Relaxed surfaces of La2MoO6 (I-42m)

Miller indices refer to the conventional cell with roughly a = 4.3 Å, c = 16.3 Å. A slab's termination, or an adsorbate's site, needn't be the most stable one. Unless it was free, the lattice is the bulk crystal's, which may come from another functional.

A (101) slab (6 La, 3 Mo and 18 O atoms), relaxed in r2SCAN+rVV10 with the first 9 atoms held:
27
Lattice="4.2678 0 0 -2.1339 8.3736 0 0 0 26.5382" pbc="T T F"
La 2.134 1.181 11.947
O -1.143 5.415 12.038
O 0 2.283 12.237
O 1.143 7.487 12.584
Mo 2.134 6.198 13.269
O 1.143 4.91 13.954
O 2.134 1.74 14.301
O -1.143 6.982 14.5
La 0 2.842 14.591
O 1.442 7.947 7.824
La 2.123 1.684 8.222
O -0.018 2.588 8.319
O -1.01 5.713 8.442
Mo 2.299 7.022 9.08
O -0.948 8.32 9.888
O 1.155 6.232 10.135
O 2.141 2.826 10.205
La -0.006 3.952 10.304
La 2.128 0.071 16.234
O 0.007 1.197 16.334
O 1.155 6.164 16.403
O -0.948 4.077 16.651
Mo 2.299 5.375 17.458
O -1.01 6.684 18.096
O 2.116 1.435 18.22
La -0.011 2.339 18.316
O 1.442 4.45 18.714

A (102) slab (12 La, 6 Mo and 36 O atoms), relaxed in r2SCAN+rVV10 with the first 24 atoms held:
54
Lattice="4.2678 0 0 0 18.3061 0 0 0 27.8308" pbc="T T F"
O 1.143 2.768 11.461
La 0 0.61 11.615
O 0.991 11.85 11.595
La 2.134 15.904 12.44
O 3.125 4.664 12.46
O 3.277 13.746 12.595
O 0 7.76 12.972
Mo 0 12.336 12.972
O 0 16.913 12.972
O 3.277 10.926 13.348
O 3.125 1.702 13.483
La 2.134 8.768 13.503
La 0 5.756 14.328
O 0.991 12.822 14.348
O 1.143 3.598 14.482
Mo 2.134 2.188 14.859
O 2.134 6.765 14.859
O 2.134 15.918 14.859
O 1.143 0.778 15.236
O 0.991 9.86 15.371
La 0 16.926 15.391
O 3.125 2.674 16.235
La 2.134 13.914 16.216
O 3.277 11.756 16.37
O 3.569 15.25 8.107
O 1.128 12.92 8.214
La 2.104 17.248 8.971
Mo 0.157 14.059 9.113
O 4.227 18.097 9.297
O 4.211 9.783 9.403
La 2.065 10.785 9.718
O 3.186 3.701 9.781
O 3.278 13.056 9.964
O 1.17 15.15 10.197
O 1.302 5.718 10.528
La 4.245 7.769 10.607
Mo 2.139 4.19 11.043
O 2.076 8.76 11.092
O 2.136 17.866 11.178
O 4.21 5.764 16.739
O 0.002 14.964 16.653
Mo 0.005 10.334 16.788
La 2.111 6.756 17.224
O 3.436 8.807 17.303
O 3.304 17.681 17.634
O 1.144 1.468 17.867
O 1.053 10.824 18.049
La 4.199 3.739 18.113
O 2.077 4.741 18.428
O 2.094 14.733 18.534
Mo 2.291 0.465 18.718
La 4.238 15.582 18.86
O 3.262 1.604 19.617
O 1.435 17.58 19.723

A (101) slab (10 La, 5 Mo and 30 O atoms), relaxed in r2SCAN+rVV10 with the first 17 atoms held:
45
Lattice="4.2678 0 0 -2.1339 8.3736 0 0 0 34.7921" pbc="T T F"
O 1.143 4.91 13.954
O 2.134 1.74 14.301
O -1.143 6.982 14.5
La 0 2.842 14.591
La 2.134 0.094 16.074
O 3.125 4.327 16.165
O 0 1.196 16.364
O 1.143 6.399 16.711
Mo 2.134 5.111 17.396
O 1.143 3.822 18.081
O 2.134 0.652 18.428
O -1.143 5.894 18.627
La 0 1.754 18.718
La 0 7.38 20.201
O 3.125 3.24 20.292
O 0 0.108 20.491
O 1.143 5.312 20.838
O 1.42 7.753 7.91
La 2.058 1.47 8.275
O -0.089 2.381 8.347
O -0.989 5.565 8.469
Mo 2.296 6.831 9.151
O -0.944 8.122 9.952
O 2.062 2.65 10.238
O 1.196 5.977 10.211
La -0.079 3.773 10.307
La 2.029 1.067 12.038
O -1.036 5.35 12.097
O -0.079 2.204 12.244
O 1.306 7.518 12.523
Mo 2.18 6.157 13.253
Mo 2.18 4.065 21.54
O 1.306 2.704 22.269
O -0.079 8.018 22.548
O -1.036 4.871 22.695
La -0.105 0.781 22.754
La -0.079 6.448 24.485
O 1.196 4.244 24.581
O 2.062 7.572 24.555
O 3.324 2.099 24.841
Mo 2.296 3.391 25.641
O -0.989 4.656 26.323
O -0.089 7.84 26.445
La -0.076 0.378 26.517
O 1.42 2.469 26.882

A (102) slab (18 La, 9 Mo and 54 O atoms), relaxed in r2SCAN+rVV10 with the first 27 atoms held:
81
Lattice="4.2678 0 0 0 18.3061 0 0 0 33.494" pbc="T T F"
La 0 5.756 14.328
O 0.991 12.822 14.348
O 1.143 3.598 14.482
Mo 2.134 2.188 14.859
O 2.134 6.765 14.859
O 2.134 15.918 14.859
O 1.143 0.778 15.236
O 0.991 9.86 15.371
La 0 16.926 15.391
O 3.125 2.674 16.235
La 2.134 13.914 16.216
O 3.277 11.756 16.37
O 0 5.77 16.747
Mo 0 10.346 16.747
O 0 14.923 16.747
O 3.277 8.936 17.124
La 2.134 6.778 17.278
O 3.125 18.018 17.259
La 0 3.766 18.103
O 0.991 10.832 18.123
O 1.143 1.608 18.258
Mo 2.134 0.198 18.635
O 2.134 4.775 18.635
O 2.134 13.928 18.635
O 1.143 17.094 19.012
O 0.991 7.87 19.146
La 0 14.936 19.166
O 3.646 15.166 8.149
O 1.217 12.862 8.26
La 2.092 17.171 8.964
Mo 0.239 13.992 9.163
O 4.207 18.064 9.242
O 4.232 9.76 9.483
O 3.215 3.584 9.774
La 2.102 10.746 9.771
O 3.384 12.972 10.033
O 1.286 5.685 10.209
O 1.263 15.106 10.21
La 4.258 7.719 10.652
Mo 2.142 4.263 10.928
O 2.093 8.715 11.141
O 2.095 17.904 11.127
La 4.238 0.691 11.473
O 1.15 2.898 11.495
O 1.217 12.044 11.614
O 3.089 5.011 12.268
La 2.064 15.929 12.494
O 3.459 13.929 12.632
Mo 0.076 12.42 12.905
O 0.031 7.806 13.007
O 4.215 16.973 12.962
O 3.365 10.97 13.167
O 3.126 1.717 13.479
La 2.166 8.799 13.53
O 3.126 0.669 20.015
La 2.166 11.893 19.964
O 3.365 9.723 20.327
O 4.215 3.72 20.532
O 0.031 12.886 20.487
Mo 0.076 8.272 20.589
O 3.459 6.763 20.862
La 2.064 4.763 21
O 3.089 15.681 21.226
O 1.217 8.648 21.881
La 4.238 1.695 22.021
O 1.15 17.794 21.999
O 2.095 2.788 22.367
O 2.093 11.977 22.353
Mo 2.142 16.429 22.566
La 4.258 12.973 22.842
O 1.263 5.586 23.284
O 1.286 15.007 23.285
O 3.384 7.72 23.461
La 2.102 9.946 23.723
O 3.215 17.108 23.72
O 4.232 10.932 24.011
O 4.207 2.629 24.252
Mo 0.239 6.7 24.331
La 2.092 3.521 24.53
O 1.217 7.83 25.234
O 3.646 5.526 25.346
